Relaxed surfaces of MgPd5Hg2 (Cmmm)

Miller indices refer to the conventional cell with roughly a = 8.4 Å, b = 7.3 Å, c = 4.2 Å. A slab's termination, or an adsorbate's site, needn't be the most stable one. Unless it was free, the lattice is the bulk crystal's, which may come from another functional.

A (221) slab (8 Hg, 4 Mg and 20 Pd atoms), relaxed in r2SCAN:
32
Lattice="5.593 0 0 0.624 10.0609 0 0 0 21.4302" pbc="T T F"
Hg 3.883 0.95 7.144
Hg 1.641 6.104 7.053
Pd 1.106 1.064 7.284
Pd 2.716 3.511 7.319
Mg 5.553 3.488 7.252
Pd 3.103 8.522 7.306
Pd 5.869 8.52 7.338
Pd 4.447 6.014 7.403
Pd 1.122 4.572 9.459
Pd 2.754 6.988 9.547
Hg 1.634 9.547 9.535
Pd 2.478 1.958 9.566
Pd 5.245 1.964 9.551
Mg 5.576 7.021 9.574
Pd 4.418 9.501 9.609
Hg 3.925 4.434 9.655
Hg 1.044 2.981 11.776
Pd 1.175 7.975 11.821
Pd 2.215 0.427 11.884
Mg 4.986 0.394 11.857
Pd 2.491 5.457 11.864
Pd 5.317 5.451 11.879
Hg 3.959 7.929 11.895
Pd 3.847 2.843 11.971
Pd 0.522 1.401 14.027
Pd 2.253 3.904 14.112
Pd 3.863 6.351 14.146
Pd 2.49 8.954 14.124
Pd 5.317 8.956 14.092
Mg 5.009 3.927 14.178
Hg 1.086 6.465 14.286
Hg 3.328 1.311 14.378

A (221) slab with H added as an adsorbate (1 H, 16 Hg, 8 Mg and 40 Pd atoms), relaxed in r2SCAN with the first 32 atoms held:
65
Lattice="-11.1861 0 0 4.969 -10.0609 0 0 0 21.4302" pbc="T T F"
Hg -4.576 -3.957 5.803
Hg 1.017 -3.957 5.803
Hg -2.334 -9.111 5.894
Hg 3.259 -9.111 5.894
Pd -5.111 -8.997 6.034
Pd 0.482 -8.997 6.034
Mg -6.257 -6.573 6.002
Mg -0.664 -6.573 6.002
Pd -3.501 -6.55 6.069
Pd 2.092 -6.55 6.069
Pd -8.707 -1.539 6.056
Pd -5.941 -1.541 6.088
Pd -3.114 -1.539 6.056
Pd -0.348 -1.541 6.088
Pd -7.363 -4.046 6.153
Pd -1.77 -4.046 6.153
Pd -5.095 -5.489 8.209
Pd 0.498 -5.489 8.209
Pd -6.565 -8.097 8.301
Pd -3.739 -8.103 8.316
Pd -0.972 -8.097 8.301
Pd 1.854 -8.103 8.316
Pd -9.056 -3.073 8.297
Pd -3.463 -3.073 8.297
Mg -6.234 -3.04 8.324
Mg -0.641 -3.04 8.324
Hg -10.176 -0.514 8.285
Hg -4.583 -0.514 8.285
Hg -7.885 -5.627 8.405
Hg -2.292 -5.627 8.405
Pd -7.392 -0.56 8.359
Pd -1.799 -0.56 8.359
Hg -5.183 -7.07 10.527
Hg 0.408 -7.074 10.524
Mg -1.243 -9.654 10.607
Mg 4.36 -9.657 10.602
Pd -4.004 -9.624 10.628
Pd 1.592 -9.633 10.639
Pd -6.503 -4.597 10.627
Pd -3.739 -4.591 10.608
Pd -0.908 -4.599 10.625
Pd 1.854 -4.596 10.603
Hg -7.862 -2.123 10.638
Pd -5.049 -2.068 10.577
Hg -2.262 -2.129 10.636
Pd 0.542 -2.079 10.568
Pd -2.377 -7.205 10.725
Pd 3.211 -7.211 10.72
Pd -5.701 -8.648 12.773
Pd -0.094 -8.639 12.79
Pd -0.9 -1.098 12.829
Mg -6.81 -6.122 12.926
Pd -3.969 -6.137 12.861
Mg -1.217 -6.113 12.93
Pd 1.611 -6.143 12.85
Pd -7.973 -3.706 12.881
Pd -2.368 -3.705 12.884
Pd -9.331 -1.102 12.863
Pd -6.533 -1.109 12.871
Pd -3.687 -1.118 12.919
Hg -5.155 -3.597 13.034
Hg 0.443 -3.586 13.043
Hg -2.911 -8.727 13.119
Hg 2.721 -8.724 13.127
H -5.121 -0.28 13.524

A (221) slab with H added as an adsorbate (1 H, 16 Hg, 8 Mg and 40 Pd atoms), relaxed in r2SCAN with the first 32 atoms held:
65
Lattice="-11.1861 0 0 4.969 -10.0609 0 0 0 21.4302" pbc="T T F"
Hg -4.576 -3.957 5.803
Hg 1.017 -3.957 5.803
Hg -2.334 -9.111 5.894
Hg 3.259 -9.111 5.894
Pd -5.111 -8.997 6.034
Pd 0.482 -8.997 6.034
Mg -6.257 -6.573 6.002
Mg -0.664 -6.573 6.002
Pd -3.501 -6.55 6.069
Pd 2.092 -6.55 6.069
Pd -8.707 -1.539 6.056
Pd -5.941 -1.541 6.088
Pd -3.114 -1.539 6.056
Pd -0.348 -1.541 6.088
Pd -7.363 -4.046 6.153
Pd -1.77 -4.046 6.153
Pd -5.095 -5.489 8.209
Pd 0.498 -5.489 8.209
Pd -6.565 -8.097 8.301
Pd -3.739 -8.103 8.316
Pd -0.972 -8.097 8.301
Pd 1.854 -8.103 8.316
Pd -9.056 -3.073 8.297
Pd -3.463 -3.073 8.297
Mg -6.234 -3.04 8.324
Mg -0.641 -3.04 8.324
Hg -10.176 -0.514 8.285
Hg -4.583 -0.514 8.285
Hg -7.885 -5.627 8.405
Hg -2.292 -5.627 8.405
Pd -7.392 -0.56 8.359
Pd -1.799 -0.56 8.359
Hg -5.185 -7.069 10.523
Hg 0.409 -7.07 10.523
Mg -1.242 -9.656 10.601
Mg 4.35 -9.663 10.608
Pd -4.011 -9.624 10.628
Pd 1.574 -9.628 10.64
Pd -6.5 -4.596 10.627
Pd -3.735 -4.595 10.606
Pd -0.912 -4.603 10.638
Pd 1.854 -4.592 10.607
Hg -7.859 -2.122 10.642
Pd -5.042 -2.078 10.574
Hg -2.256 -2.119 10.643
Pd 0.544 -2.07 10.572
Pd -2.382 -7.204 10.72
Pd 3.213 -7.215 10.722
Pd -5.703 -8.651 12.761
Pd -0.12 -8.637 12.768
Pd -3.961 -6.132 12.848
Pd -6.511 -1.083 12.827
Mg -6.816 -6.119 12.92
Mg -1.221 -6.113 12.925
Pd 1.609 -6.144 12.856
Pd -7.97 -3.696 12.891
Pd -2.394 -3.66 12.921
Pd -9.34 -1.086 12.866
Pd -3.766 -1.081 12.932
Pd -0.905 -1.096 12.919
Hg -5.168 -3.587 13.037
Hg 0.445 -3.586 13.034
Hg -2.902 -8.733 13.128
Hg 2.695 -8.726 13.124
H -2.356 -1.928 13.601

A (221) slab with H added as an adsorbate (1 H, 16 Hg, 8 Mg and 40 Pd atoms), relaxed in r2SCAN with the first 32 atoms held:
65
Lattice="-11.1861 0 0 4.969 -10.0609 0 0 0 21.4302" pbc="T T F"
Hg -4.576 -3.957 5.803
Hg 1.017 -3.957 5.803
Hg -2.334 -9.111 5.894
Hg 3.259 -9.111 5.894
Pd -5.111 -8.997 6.034
Pd 0.482 -8.997 6.034
Mg -6.257 -6.573 6.002
Mg -0.664 -6.573 6.002
Pd -3.501 -6.55 6.069
Pd 2.092 -6.55 6.069
Pd -8.707 -1.539 6.056
Pd -5.941 -1.541 6.088
Pd -3.114 -1.539 6.056
Pd -0.348 -1.541 6.088
Pd -7.363 -4.046 6.153
Pd -1.77 -4.046 6.153
Pd -5.095 -5.489 8.209
Pd 0.498 -5.489 8.209
Pd -6.565 -8.097 8.301
Pd -3.739 -8.103 8.316
Pd -0.972 -8.097 8.301
Pd 1.854 -8.103 8.316
Pd -9.056 -3.073 8.297
Pd -3.463 -3.073 8.297
Mg -6.234 -3.04 8.324
Mg -0.641 -3.04 8.324
Hg -10.176 -0.514 8.285
Hg -4.583 -0.514 8.285
Hg -7.885 -5.627 8.405
Hg -2.292 -5.627 8.405
Pd -7.392 -0.56 8.359
Pd -1.799 -0.56 8.359
Hg -5.183 -7.072 10.52
Hg 0.412 -7.064 10.524
Mg -1.233 -9.66 10.602
Mg 4.358 -9.661 10.604
Pd -4.003 -9.626 10.628
Pd 1.586 -9.619 10.629
Pd -6.502 -4.596 10.633
Pd -3.74 -4.596 10.608
Pd -0.913 -4.604 10.629
Pd 1.862 -4.594 10.609
Hg -7.861 -2.128 10.648
Pd -5.053 -2.08 10.569
Hg -2.269 -2.121 10.645
Pd 0.545 -2.077 10.563
Pd -2.382 -7.216 10.719
Pd 3.216 -7.216 10.719
Pd -5.707 -8.641 12.77
Pd -0.111 -8.622 12.765
Pd -6.513 -1.09 12.833
Pd -0.917 -1.085 12.841
Pd 1.606 -6.156 12.9
Mg -6.785 -6.127 12.909
Pd -3.986 -6.142 12.855
Mg -1.25 -6.116 12.928
Pd -2.379 -3.697 12.894
Pd -9.337 -1.079 12.865
Pd -3.751 -1.083 12.868
Pd -7.975 -3.669 12.959
Hg -5.14 -3.573 13.038
Hg 0.408 -3.56 13.008
Hg 2.697 -8.751 13.127
Hg -2.9 -8.733 13.128
H -8.466 -5.113 13.748

A (221) slab with O added as an adsorbate (16 Hg, 8 Mg, 1 O and 40 Pd atoms), relaxed in r2SCAN with the first 32 atoms held:
65
Lattice="-11.1861 0 0 4.969 -10.0609 0 0 0 21.4302" pbc="T T F"
Hg -4.576 -3.957 5.803
Hg 1.017 -3.957 5.803
Hg -2.334 -9.111 5.894
Hg 3.259 -9.111 5.894
Pd -5.111 -8.997 6.034
Pd 0.482 -8.997 6.034
Mg -6.257 -6.573 6.002
Mg -0.664 -6.573 6.002
Pd -3.501 -6.55 6.069
Pd 2.092 -6.55 6.069
Pd -8.707 -1.539 6.056
Pd -5.941 -1.541 6.088
Pd -3.114 -1.539 6.056
Pd -0.348 -1.541 6.088
Pd -7.363 -4.046 6.153
Pd -1.77 -4.046 6.153
Pd -5.095 -5.489 8.209
Pd 0.498 -5.489 8.209
Pd -6.565 -8.097 8.301
Pd -3.739 -8.103 8.316
Pd -0.972 -8.097 8.301
Pd 1.854 -8.103 8.316
Pd -9.056 -3.073 8.297
Pd -3.463 -3.073 8.297
Mg -6.234 -3.04 8.324
Mg -0.641 -3.04 8.324
Hg -10.176 -0.514 8.285
Hg -4.583 -0.514 8.285
Hg -7.885 -5.627 8.405
Hg -2.292 -5.627 8.405
Pd -7.392 -0.56 8.359
Pd -1.799 -0.56 8.359
Hg -5.182 -7.071 10.535
Hg 0.419 -7.062 10.526
Mg -1.23 -9.662 10.598
Mg 4.349 -9.65 10.596
Pd -3.991 -9.626 10.622
Pd 1.584 -9.621 10.623
Pd -3.751 -4.597 10.603
Pd -0.927 -4.604 10.619
Pd 1.838 -4.586 10.601
Hg -7.86 -2.136 10.642
Pd -5.055 -2.081 10.562
Hg -2.271 -2.122 10.646
Pd 0.541 -2.062 10.552
Pd -2.375 -7.221 10.718
Pd 3.232 -7.198 10.74
Pd -6.522 -4.619 10.666
Pd -5.69 -8.683 12.765
Pd -0.119 -8.641 12.757
Pd -6.514 -1.087 12.824
Pd -0.915 -1.083 12.842
Pd 1.57 -6.203 12.882
Pd -3.945 -6.138 12.854
Mg -1.201 -6.12 12.938
Pd -2.372 -3.709 12.896
Pd -7.987 -3.633 12.938
Pd -9.321 -1.084 12.857
Pd -3.748 -1.095 12.864
Hg -5.129 -3.572 13.015
Hg 0.394 -3.547 12.99
Hg 2.697 -8.772 13.112
Hg -2.895 -8.732 13.132
Mg -6.682 -6.206 13.09
O -8.133 -5.362 14.017

A (221) slab with O added as an adsorbate (16 Hg, 8 Mg, 1 O and 40 Pd atoms), relaxed in r2SCAN with the first 32 atoms held:
65
Lattice="-11.1861 0 0 4.969 -10.0609 0 0 0 21.4302" pbc="T T F"
Hg -4.576 -3.957 5.803
Hg 1.017 -3.957 5.803
Hg -2.334 -9.111 5.894
Hg 3.259 -9.111 5.894
Pd -5.111 -8.997 6.034
Pd 0.482 -8.997 6.034
Mg -6.257 -6.573 6.002
Mg -0.664 -6.573 6.002
Pd -3.501 -6.55 6.069
Pd 2.092 -6.55 6.069
Pd -8.707 -1.539 6.056
Pd -5.941 -1.541 6.088
Pd -3.114 -1.539 6.056
Pd -0.348 -1.541 6.088
Pd -7.363 -4.046 6.153
Pd -1.77 -4.046 6.153
Pd -5.095 -5.489 8.209
Pd 0.498 -5.489 8.209
Pd -6.565 -8.097 8.301
Pd -3.739 -8.103 8.316
Pd -0.972 -8.097 8.301
Pd 1.854 -8.103 8.316
Pd -9.056 -3.073 8.297
Pd -3.463 -3.073 8.297
Mg -6.234 -3.04 8.324
Mg -0.641 -3.04 8.324
Hg -10.176 -0.514 8.285
Hg -4.583 -0.514 8.285
Hg -7.885 -5.627 8.405
Hg -2.292 -5.627 8.405
Pd -7.392 -0.56 8.359
Pd -1.799 -0.56 8.359
Hg -5.203 -7.074 10.509
Pd 0.543 -2.088 10.549
Mg 4.358 -9.656 10.6
Pd -3.996 -9.62 10.615
Mg -1.214 -9.629 10.642
Pd 1.567 -9.616 10.635
Hg 0.391 -7.072 10.558
Pd -6.503 -4.599 10.627
Pd -3.732 -4.595 10.614
Pd 1.861 -4.613 10.623
Hg -7.858 -2.121 10.639
Pd -5.053 -2.077 10.565
Hg -2.263 -2.113 10.621
Pd -2.403 -7.18 10.73
Pd 3.192 -7.192 10.727
Pd -0.915 -4.615 10.666
Pd -5.694 -8.639 12.769
Pd -6.495 -1.09 12.831
Pd -3.751 -1.112 12.849
Pd -0.909 -1.11 12.833
Pd -0.022 -8.72 12.944
Mg -6.851 -6.129 12.934
Pd -4.068 -6.141 12.85
Pd -7.971 -3.715 12.874
Pd -2.415 -3.632 12.884
Pd -9.325 -1.095 12.858
Pd 1.615 -6.137 12.953
Hg 0.439 -3.554 13.015
Hg 2.761 -8.773 13.116
Hg -2.913 -8.746 13.094
Mg -1.42 -6.035 13.056
Hg -5.177 -3.581 13.057
O -0.012 -6.933 13.946
